Relaxed structures from a DFT study of interstitial H near the interface of Si3N4 on Si(001)

They can include metastable forms and reference structures, such as a clean host or a free molecule. Learned potentials proposed many of the starting structures, and made any amorphous part.

A periodic cell (H19N72Si163, charge +1), relaxed in r2SCAN:
254
Lattice="11.5491 0 0 0 11.5491 0 0.5542 0.4135 28.1478" pbc="T T T"
N 6.861 3.53 0.031
Si 6.566 8.95 0.046
N 11.402 5.03 0.094
N 6.56 10.639 0.128
H 0.099 5.998 0.268
N 4.037 3.938 0.468
N 4.157 0.223 0.577
Si 9.716 0.458 0.802
Si 9.923 4.555 0.978
Si 9.72 8.468 0.971
Si 2.478 3.461 1.146
Si 5.639 3.796 1.215
Si 2.548 11.518 1.239
Si 2.81 7.72 1.323
Si 5.644 11.411 1.417
Si 5.207 7.829 1.542
Si 9.965 2.367 2.22
Si 2.119 5.659 2.342
Si 9.764 6.386 2.376
Si 5.88 5.805 2.509
Si 9.627 10.202 2.486
Si 5.988 1.913 2.579
Si 2.157 9.631 2.572
Si 2.262 1.803 2.705
Si 5.708 9.669 2.931
Si 8.031 2.154 3.725
Si 0.177 6.046 3.7
Si 0.196 2.14 3.79
Si 7.867 6.043 3.77
Si 0.093 9.873 3.767
Si 3.958 5.763 3.886
Si 7.817 9.838 3.952
Si 4.139 1.921 4.055
Si 3.829 9.722 4.22
Si 0.173 4.1 5.11
Si 7.919 4.07 5.115
Si 0.157 7.914 5.142
Si 0.156 0.212 5.192
Si 7.883 0.26 5.223
Si 7.841 7.876 5.241
Si 4.036 3.918 5.3
Si 3.935 7.686 5.32
Si 3.993 0.11 5.491
Si 9.817 4.047 6.515
Si 9.798 0.165 6.597
Si 2.051 4.018 6.563
Si 6.008 4.018 6.557
Si 2.005 7.829 6.618
Si 5.917 7.823 6.598
Si 9.798 7.845 6.552
Si 2.001 0.188 6.687
Si 6.001 0.172 6.68
Si 9.799 2.136 7.911
Si 9.797 5.934 7.936
Si 9.792 9.754 7.948
Si 2.027 2.138 7.982
Si 5.961 2.132 7.974
Si 2.036 5.912 7.968
Si 5.95 5.915 7.957
Si 5.956 9.741 7.969
Si 2.053 9.752 7.973
Si 3.994 2.136 9.291
Si 7.894 2.133 9.307
Si 11.672 2.133 9.342
Si 3.993 5.936 9.288
Si 7.869 5.929 9.307
Si 11.687 5.908 9.346
Si 7.868 9.72 9.332
Si 11.7 9.728 9.35
Si 4.004 9.755 9.302
Si 3.997 0.164 10.589
Si 7.872 0.165 10.589
Si 11.705 0.16 10.621
Si 3.979 4.047 10.68
Si 7.857 4.044 10.708
Si 3.997 7.828 10.696
Si 7.851 7.799 10.73
Si 11.715 7.802 10.745
Si 11.691 4.027 10.75
Si 5.934 0.199 11.91
Si 2.088 0.187 11.958
Si 5.896 4.061 12.04
Si 9.777 11.651 11.951
Si 9.76 4.037 12.098
Si 2.09 4.062 12.095
Si 9.775 7.749 12.093
Si 2.105 7.813 12.124
Si 5.901 7.802 12.095
Si 9.775 2.011 13.283
Si 2.123 2.086 13.35
Si 5.842 2.094 13.303
Si 9.803 9.737 13.323
Si 2.065 9.84 13.331
Si 5.956 9.849 13.265
Si 2.128 5.912 13.6
Si 5.864 5.886 13.557
Si 9.793 5.888 13.583
Si 7.781 1.972 14.565
Si 11.703 2.012 14.593
Si 7.85 9.63 14.647
Si 4.04 10.001 14.579
Si 11.692 9.752 14.711
Si 3.999 2.208 14.794
Si 7.806 5.787 14.895
Si 11.749 5.907 14.979
Si 4.014 5.903 15.115
Si 8.082 11.6 15.827
Si 4.107 8.195 15.97
Si 11.593 11.707 15.997
Si 3.944 0.287 16.096
Si 7.864 3.71 16.087
Si 11.722 3.781 16.095
Si 7.802 7.782 16.136
Si 11.831 7.956 16.243
Si 3.998 3.804 16.589
H 9.58 9.761 17.13
Si 9.684 0.695 17.347
Si 9.804 3.164 17.287
Si 9.745 8.277 17.32
Si 5.947 8.544 17.377
Si 2.342 8.672 17.388
Si 1.926 11.781 17.382
Si 6.18 3.202 17.651
Si 1.811 3.307 17.735
N 6.359 10.226 17.809
Si 5.37 11.673 17.972
N 2.073 10.242 18.232
N 1.601 1.633 18.467
N 6.287 1.551 18.463
N 2.773 7.436 18.538
H 7.089 10.201 18.535
N 5.639 7.552 18.776
N 9.823 4.011 18.865
N 6.672 4.328 18.935
N 1.36 4.528 18.94
H 11.595 7.189 18.911
H 4.442 11.457 19.117
H 6.472 7.162 19.207
N 4.051 5.135 19.423
Si 4.195 6.877 19.41
Si 9.936 11.141 19.443
Si 1.369 7.339 19.548
N 11.133 9.883 19.458
Si 9.824 8.706 19.625
Si 8.245 4.081 19.668
Si 11.352 4.256 19.76
Si 1.253 10.153 19.796
Si 0.787 1.369 20.057
N 8.742 10.071 20.117
N 10.67 0.872 20.238
Si 6.448 1.717 20.244
Si 5.398 4.327 20.181
Si 2.503 4.911 20.257
H 10.049 1.645 20.456
N 1.66 8.741 20.545
N 7.865 2.627 20.607
N 5.132 2.731 20.708
N 0.513 2.928 20.653
N 1.767 6.341 20.82
N 1.603 11.54 20.804
H 4.026 10.294 20.875
N 9.291 7.76 20.987
H 6.117 8.703 21.041
N 8.413 5.057 21.082
N 4.179 7.188 21.186
N 10.971 5.075 21.267
N 6.018 0.583 21.516
Si 2.6 7.737 21.536
H 6.549 5.809 21.625
Si 8.349 9.219 21.612
N 5.805 5.125 21.661
Si 9.614 6.155 21.691
N 6.626 9.235 21.744
N 3.117 4.383 21.803
N 4.006 10.413 21.89
Si 11.267 3.494 22.046
Si 8.325 3.598 21.994
Si 4.9 1.812 22.162
Si 4.306 5.714 22.216
Si 2.668 11.485 22.237
Si 5.715 10.592 22.307
N 3.184 1.588 22.353
N 9.804 2.78 22.38
H 11.604 8.792 22.515
Si 2.522 3.12 22.832
H 11.034 11.568 22.804
N 11.316 7.975 23.042
N 2.422 8.089 23.118
N 0.839 3.048 23.213
N 8.976 9.543 23.231
N 9.303 6.418 23.421
N 8.007 3.812 23.701
N 5.451 2.041 23.821
Si 9.83 8.087 23.836
N 2.108 10.847 23.807
N 10.901 11.523 23.813
N 8.233 0.95 23.859
Si 9.119 2.417 23.904
N 4.232 5.954 23.918
Si 1.115 7.436 23.933
N 6.066 10.832 24.012
N 1.369 5.793 24.084
H 4.448 7.929 24.242
Si 9.237 11.086 24.184
Si 2.68 9.256 24.324
N 3.095 3.537 24.372
Si 6.599 0.891 24.452
H 0.609 5.28 24.523
Si 8.4 5.328 24.483
Si 2.835 5.21 24.747
N 4.314 8.83 24.692
Si 11.999 2.751 24.838
Si 0.808 11.546 24.778
N 7.053 6.304 24.887
Si 5.505 5.644 25.024
N 10.292 2.515 25.069
Si 4.475 2.802 25.074
N 1.412 8.44 25.326
Si 5.569 9.774 25.294
N 1.304 1.492 25.532
N 10.106 8.401 25.556
N 5.247 4.144 25.796
N 11.956 4.094 25.897
N 8.816 10.84 25.858
N 9.119 4.881 26.014
N 11.896 10.718 26.149
N 6.585 1.015 26.195
N 3.932 1.736 26.317
Si 10.318 3.725 26.251
N 6.991 8.842 26.284
Si 11.672 9.04 26.266
Si 6.778 7.079 26.447
Si 8.827 9.228 26.358
N 2.82 5.344 26.487
N 4.755 10.584 26.524
N 5.201 6.524 26.572
Si 2.312 1.721 26.942
Si 5.042 0.638 27.004
H 4.047 10.04 27
Si 8.007 11.94 27.037
Si 4.447 5.068 27.075
Si 1.421 4.581 27.16
H 10.28 3.254 27.633
Si 8.585 5.08 27.683
N 7.798 6.583 27.692
Si 12.003 11.079 27.829
N 9.041 1.332 27.903
N 2.059 3.185 27.938
H 2.982 8.315 28.04
N 11.609 9.249 28.032
N 2.041 11.886 27.995
H 7.755 2.975 28.123
H 8.394 7.31 28.078
N 8.848 9.002 28.067

A periodic cell (H19N72Si163, charge -1), relaxed in r2SCAN:
254
Lattice="11.5491 0 0 0 11.5491 0 0.5542 0.4135 28.1478" pbc="T T T"
N 6.866 3.532 0.03
Si 6.564 8.948 0.035
N 11.406 5.029 0.095
N 6.561 10.636 0.12
H 0.116 5.991 0.277
N 4.041 3.934 0.462
N 4.161 0.222 0.57
Si 9.717 0.457 0.796
Si 9.924 4.563 0.978
Si 9.719 8.468 0.969
Si 2.483 3.46 1.143
Si 5.643 3.8 1.213
Si 2.553 11.519 1.236
Si 2.82 7.728 1.328
Si 5.651 11.415 1.408
Si 5.216 7.837 1.545
Si 9.969 2.371 2.216
Si 2.13 5.666 2.344
Si 9.773 6.393 2.378
Si 5.888 5.811 2.509
Si 9.635 10.206 2.483
Si 5.995 1.919 2.576
Si 2.169 9.64 2.578
Si 2.271 1.807 2.704
Si 5.722 9.681 2.929
Si 8.039 2.166 3.726
Si 0.19 6.061 3.703
Si 0.205 2.152 3.788
Si 7.877 6.055 3.775
Si 0.104 9.888 3.769
Si 3.97 5.777 3.889
Si 7.83 9.853 3.956
Si 4.149 1.935 4.055
Si 3.846 9.74 4.221
Si 0.189 4.113 5.112
Si 7.934 4.084 5.12
Si 0.174 7.931 5.145
Si 0.17 0.23 5.196
Si 7.899 0.275 5.23
Si 7.858 7.891 5.246
Si 4.051 3.932 5.303
Si 3.954 7.706 5.32
Si 4.01 0.128 5.495
Si 9.835 4.065 6.52
Si 9.816 0.188 6.605
Si 2.068 4.037 6.567
Si 6.024 4.038 6.564
Si 5.934 7.846 6.603
Si 2.028 7.854 6.618
Si 9.817 7.866 6.558
Si 2.018 0.21 6.692
Si 6.016 0.194 6.688
Si 9.821 2.159 7.923
Si 9.823 5.955 7.941
Si 2.046 2.161 7.992
Si 5.982 2.155 7.986
Si 2.062 5.939 7.965
Si 5.971 5.939 7.962
Si 2.075 9.776 7.98
Si 5.975 9.765 7.977
Si 9.816 9.777 7.956
Si 4.014 2.164 9.305
Si 7.916 2.161 9.32
Si 11.722 5.939 9.347
Si 4.015 5.964 9.295
Si 7.893 5.956 9.309
Si 4.025 9.786 9.315
Si 7.891 9.75 9.336
Si 11.695 2.16 9.359
Si 11.726 9.756 9.361
Si 4.022 0.196 10.608
Si 7.897 0.192 10.602
Si 11.728 0.186 10.639
Si 4.005 4.079 10.694
Si 7.885 4.079 10.717
Si 7.882 7.829 10.73
Si 4.023 7.856 10.706
Si 11.73 4.07 10.756
Si 11.74 7.827 10.755
Si 5.961 0.236 11.928
Si 2.113 0.224 11.98
Si 9.802 11.684 11.966
Si 2.124 4.084 12.122
Si 5.924 4.09 12.053
Si 9.802 4.087 12.09
Si 2.132 7.841 12.136
Si 5.936 7.836 12.095
Si 9.801 7.797 12.103
Si 5.882 2.132 13.329
Si 9.81 2.074 13.26
Si 2.093 9.867 13.344
Si 5.997 9.875 13.272
Si 2.157 2.113 13.395
Si 9.807 9.769 13.353
Si 2.156 5.944 13.622
Si 5.891 5.927 13.561
Si 9.811 5.937 13.589
Si 7.864 2.027 14.529
Si 11.713 2.057 14.603
Si 4.08 10.027 14.576
Si 7.878 9.751 14.682
Si 11.715 9.8 14.716
Si 4.046 2.197 14.834
Si 7.822 5.849 14.919
Si 11.759 5.952 14.989
Si 4.055 5.937 15.135
Si 7.884 11.733 15.935
Si 4.133 8.236 15.983
Si 11.662 11.746 16.015
Si 4.046 0.256 16.143
Si 7.879 3.744 16.081
Si 11.716 3.837 16.1
Si 7.781 7.87 16.145
Si 11.857 8.003 16.246
H 2.125 1.99 16.495
Si 4 3.846 16.601
H 9.607 9.796 17.145
Si 9.718 0.696 17.297
Si 9.812 3.169 17.28
Si 9.752 8.307 17.303
Si 2.004 0.33 17.393
Si 2.375 8.726 17.411
Si 6.058 11.699 17.383
Si 5.923 8.536 17.474
Si 1.822 3.14 17.638
Si 6.177 3.236 17.634
N 6.114 10.135 18.187
N 2.107 10.275 18.267
N 6.292 1.556 18.451
N 2.793 7.445 18.538
N 1.567 1.581 18.606
H 6.398 6.673 18.816
N 5.674 7.385 18.755
N 9.824 3.989 18.881
N 6.676 4.336 18.948
N 1.361 4.45 18.924
H 11.6 7.163 18.871
H 6.858 10.095 18.895
N 4.046 5.103 19.43
Si 4.191 6.835 19.405
Si 9.924 11.158 19.427
Si 1.369 7.314 19.514
N 11.127 9.891 19.453
Si 9.826 8.711 19.609
Si 8.25 4.059 19.672
Si 11.371 4.219 19.755
Si 1.249 10.143 19.792
Si 0.749 1.33 20.129
N 8.735 10.063 20.112
Si 6.425 1.686 20.207
Si 5.391 4.303 20.181
Si 2.482 4.861 20.219
N 10.632 0.829 20.34
H 10.015 1.61 20.534
N 1.623 8.71 20.541
N 7.831 2.616 20.624
N 5.115 2.706 20.696
N 0.483 2.901 20.697
N 1.763 6.308 20.788
H 3.991 10.221 20.89
N 1.563 11.491 20.874
N 9.305 7.756 20.987
H 6.135 8.665 21.031
N 8.4 5.047 21.089
N 4.161 7.169 21.187
N 10.964 5.068 21.269
N 5.995 0.557 21.498
Si 2.573 7.704 21.517
H 6.516 5.8 21.607
Si 8.353 9.208 21.592
N 5.791 5.095 21.671
Si 9.61 6.143 21.674
N 6.626 9.209 21.74
N 3.094 4.364 21.799
N 3.995 10.386 21.899
Si 8.291 3.594 21.999
Si 4.885 1.791 22.143
Si 11.244 3.502 22.058
Si 4.283 5.691 22.199
Si 2.656 11.459 22.244
Si 5.707 10.568 22.284
N 3.172 1.566 22.364
N 9.779 2.794 22.401
H 11.598 8.742 22.457
Si 2.502 3.103 22.823
H 11.035 11.568 22.8
N 11.313 7.972 23.051
N 2.413 8.071 23.108
N 0.819 3.046 23.231
N 8.969 9.537 23.229
N 9.294 6.412 23.416
N 7.978 3.808 23.718
N 5.444 2.026 23.809
Si 9.821 8.081 23.823
N 2.116 10.832 23.832
N 10.902 11.519 23.812
N 8.227 0.94 23.857
Si 9.099 2.418 23.911
N 4.219 5.938 23.91
Si 1.108 7.425 23.929
N 6.059 10.817 23.999
N 1.358 5.782 24.09
H 4.449 7.917 24.229
Si 9.236 11.077 24.172
Si 2.676 9.235 24.314
Si 6.591 0.876 24.436
N 3.084 3.521 24.367
H 0.593 5.265 24.51
Si 8.391 5.327 24.474
Si 2.827 5.194 24.737
N 4.309 8.809 24.695
Si 11.98 2.737 24.845
Si 0.807 11.532 24.777
N 7.042 6.301 24.885
Si 5.495 5.634 25.01
N 10.271 2.505 25.083
Si 4.469 2.79 25.058
N 1.412 8.421 25.329
Si 5.561 9.766 25.28
N 1.291 1.48 25.54
N 10.103 8.39 25.553
N 5.242 4.132 25.787
N 11.944 4.078 25.91
N 8.817 10.833 25.853
N 9.116 4.89 26.012
N 11.893 10.706 26.149
N 6.582 1.003 26.184
N 3.929 1.728 26.311
Si 10.303 3.723 26.253
N 6.988 8.836 26.283
Si 11.67 9.027 26.261
Si 6.768 7.072 26.441
Si 8.827 9.221 26.35
N 2.816 5.329 26.482
N 4.756 10.574 26.52
N 5.193 6.513 26.567
Si 2.31 1.714 26.938
Si 5.041 0.63 26.994
H 4.036 10.036 26.983
Si 8.007 11.934 27.025
Si 4.444 5.055 27.064
Si 1.419 4.572 27.159
H 10.248 3.263 27.639
Si 8.586 5.087 27.679
N 7.787 6.583 27.691
Si 12.003 11.07 27.825
N 9.038 1.324 27.899
N 2.06 3.178 27.94
H 2.991 8.326 28.046
N 11.61 9.24 28.031
N 2.043 11.88 27.995
H 7.759 2.977 28.122
H 8.383 7.314 28.07
N 8.847 8.999 28.062

A periodic cell (H19N72Si163, charge -1), relaxed in r2SCAN:
254
Lattice="11.5491 0 0 0 11.5491 0 0.5542 0.4135 28.1478" pbc="T T T"
N 6.86 3.534 0.026
N 11.401 5.03 0.085
Si 6.57 8.952 0.053
N 6.562 10.64 0.124
H 0.122 5.985 0.29
N 4.04 3.936 0.465
N 4.159 0.222 0.571
Si 9.717 0.46 0.802
Si 9.927 4.558 0.985
Si 9.725 8.468 0.976
Si 2.481 3.465 1.149
Si 5.642 3.8 1.218
Si 2.551 11.52 1.24
Si 2.814 7.728 1.323
Si 5.646 11.415 1.416
Si 5.209 7.832 1.542
Si 9.968 2.37 2.221
Si 2.123 5.669 2.343
Si 9.77 6.392 2.377
Si 5.884 5.809 2.51
Si 9.63 10.209 2.482
Si 5.988 1.919 2.577
Si 2.159 9.638 2.573
Si 2.263 1.806 2.702
Si 5.711 9.676 2.926
Si 8.031 2.163 3.719
Si 0.182 6.056 3.704
Si 0.199 2.146 3.79
Si 7.871 6.051 3.77
Si 0.096 9.884 3.768
Si 3.962 5.774 3.887
Si 7.819 9.85 3.946
Si 4.139 1.931 4.053
Si 3.835 9.731 4.217
Si 0.179 4.107 5.109
Si 7.923 4.076 5.112
Si 0.161 7.927 5.145
Si 0.158 0.222 5.196
Si 7.883 0.272 5.22
Si 7.842 7.891 5.236
Si 4.038 3.927 5.301
Si 3.938 7.699 5.322
Si 3.995 0.12 5.488
Si 9.822 4.054 6.507
Si 9.795 7.863 6.545
Si 9.795 0.18 6.594
Si 2.055 4.027 6.564
Si 6.014 4.03 6.555
Si 2.01 7.842 6.618
Si 5.921 7.837 6.597
Si 2.005 0.197 6.688
Si 6.001 0.186 6.679
Si 9.802 2.15 7.91
Si 9.792 5.947 7.914
Si 9.786 9.773 7.94
Si 2.033 2.148 7.985
Si 5.966 2.146 7.976
Si 2.042 5.927 7.961
Si 5.956 5.926 7.952
Si 2.052 9.765 7.977
Si 5.957 9.755 7.969
Si 11.676 2.148 9.345
Si 4 2.151 9.297
Si 7.9 2.151 9.311
Si 3.999 5.947 9.283
Si 7.877 5.943 9.303
Si 11.681 5.93 9.315
Si 7.868 9.736 9.335
Si 11.691 9.749 9.344
Si 4.006 9.768 9.305
Si 4.005 0.18 10.594
Si 7.883 0.182 10.597
Si 11.706 0.174 10.627
Si 3.983 4.065 10.682
Si 7.863 4.064 10.713
Si 11.689 4.069 10.723
Si 4.001 7.834 10.689
Si 7.855 7.81 10.73
Si 11.697 7.811 10.717
Si 5.943 0.216 11.915
Si 2.095 0.203 11.959
Si 5.899 4.085 12.044
Si 9.785 11.667 11.967
Si 2.073 4.101 12.07
Si 9.78 4.064 12.083
Si 2.084 7.808 12.072
Si 5.905 7.812 12.092
Si 9.781 7.768 12.092
Si 2.112 2.124 13.328
Si 5.869 2.121 13.306
Si 9.789 2.056 13.271
Si 9.793 9.742 13.34
Si 2.045 9.824 13.292
Si 5.986 9.852 13.257
Si 2.122 5.947 13.583
Si 5.858 5.912 13.568
Si 9.798 5.906 13.585
Si 7.836 2.022 14.536
Si 4.024 9.96 14.504
Si 11.711 2.019 14.6
Si 3.991 2.269 14.742
Si 7.862 9.703 14.665
Si 11.707 9.764 14.708
Si 7.803 5.829 14.912
Si 11.754 5.922 14.984
Si 3.997 5.943 15.124
Si 3.597 0.296 15.818
Si 7.914 11.691 15.882
Si 4.152 8.233 15.985
Si 11.595 11.705 16.012
Si 7.867 3.737 16.088
Si 11.722 3.791 16.102
Si 7.796 7.842 16.145
Si 11.856 7.971 16.246
Si 4.017 3.782 16.6
H 4.928 11.729 16.843
H 9.615 9.784 17.159
Si 9.677 0.69 17.299
Si 9.805 3.151 17.286
Si 9.759 8.293 17.311
Si 2.372 8.69 17.389
Si 1.894 11.778 17.398
Si 5.959 8.502 17.476
Si 6.336 11.633 17.534
Si 6.188 3.195 17.652
Si 1.816 3.3 17.731
N 6.204 10.07 18.27
N 2.114 10.254 18.267
N 6.389 1.519 18.511
N 1.596 1.633 18.486
N 2.792 7.444 18.553
N 5.684 7.338 18.74
H 6.379 6.596 18.771
N 9.815 3.994 18.883
N 1.35 4.521 18.946
H 11.6 7.186 18.915
N 6.666 4.317 18.958
H 6.87 9.952 19.043
N 4.033 5.093 19.441
Si 4.196 6.827 19.405
Si 9.931 11.153 19.41
Si 1.376 7.339 19.542
N 11.139 9.891 19.461
Si 9.834 8.708 19.62
Si 8.243 4.065 19.686
Si 11.344 4.246 19.76
Si 1.255 10.151 19.8
Si 0.777 1.365 20.06
N 8.755 10.07 20.134
Si 5.383 4.288 20.19
N 10.665 0.864 20.253
Si 6.461 1.681 20.258
Si 2.484 4.892 20.264
H 10.044 1.648 20.423
N 7.852 2.626 20.65
N 1.654 8.737 20.558
N 5.127 2.689 20.703
N 0.511 2.923 20.665
N 1.767 6.335 20.82
N 1.597 11.537 20.82
H 4.023 10.256 20.876
N 9.312 7.759 20.998
N 8.408 5.056 21.099
H 6.126 8.622 21.094
N 4.18 7.172 21.187
N 10.971 5.071 21.273
N 6.02 0.556 21.532
Si 2.601 7.726 21.534
H 6.537 5.776 21.603
Si 8.364 9.209 21.61
N 5.796 5.089 21.669
Si 9.616 6.152 21.691
N 3.105 4.371 21.814
N 6.636 9.21 21.753
N 4.005 10.397 21.888
Si 8.319 3.602 22.015
Si 11.267 3.494 22.051
Si 4.901 1.789 22.165
Si 4.303 5.7 22.213
Si 2.665 11.472 22.234
Si 5.717 10.566 22.306
N 3.187 1.572 22.37
N 9.803 2.793 22.402
H 11.608 8.765 22.49
Si 2.521 3.105 22.839
H 11.037 11.573 22.802
N 11.323 7.973 23.054
N 2.43 8.078 23.121
N 0.838 3.04 23.221
N 8.981 9.538 23.238
N 9.309 6.414 23.428
N 8.002 3.809 23.724
N 5.455 2.033 23.822
Si 9.835 8.083 23.838
N 2.113 10.836 23.811
N 10.906 11.524 23.812
N 8.237 0.944 23.862
Si 9.119 2.414 23.916
N 4.235 5.945 23.918
Si 1.121 7.43 23.936
N 6.067 10.82 24.013
N 1.372 5.786 24.089
H 4.453 7.919 24.244
Si 9.243 11.08 24.183
Si 2.685 9.246 24.324
Si 6.602 0.88 24.449
N 3.098 3.529 24.377
H 0.611 5.273 24.526
Si 8.407 5.326 24.491
Si 2.84 5.203 24.747
N 4.319 8.819 24.694
Si 11.996 2.742 24.843
Si 0.814 11.538 24.777
N 7.056 6.3 24.891
Si 5.509 5.638 25.023
N 10.29 2.505 25.085
Si 4.48 2.795 25.074
N 1.42 8.431 25.332
Si 5.574 9.765 25.296
N 1.308 1.485 25.532
N 10.111 8.396 25.561
N 5.25 4.138 25.796
N 11.958 4.087 25.899
N 8.821 10.836 25.858
N 9.128 4.883 26.021
N 11.901 10.713 26.148
N 6.587 1.008 26.191
N 3.936 1.728 26.314
Si 10.321 3.721 26.26
N 6.994 8.839 26.281
Si 11.677 9.035 26.269
Si 6.78 7.077 26.449
Si 8.83 9.224 26.359
N 2.823 5.341 26.486
N 4.756 10.577 26.522
N 5.204 6.519 26.571
Si 2.317 1.717 26.941
Si 5.046 0.631 27.004
H 4.055 10.032 27.007
Si 8.012 11.938 27.036
Si 4.45 5.064 27.075
Si 1.425 4.578 27.159
H 10.288 3.257 27.643
Si 8.592 5.083 27.69
N 7.804 6.585 27.69
Si 12.005 11.079 27.829
N 9.045 1.333 27.895
N 2.065 3.183 27.932
H 2.988 8.328 28.039
N 11.612 9.247 28.032
N 2.045 11.884 27.992
H 7.753 2.98 28.12
H 8.392 7.314 28.083
N 8.851 9.003 28.067
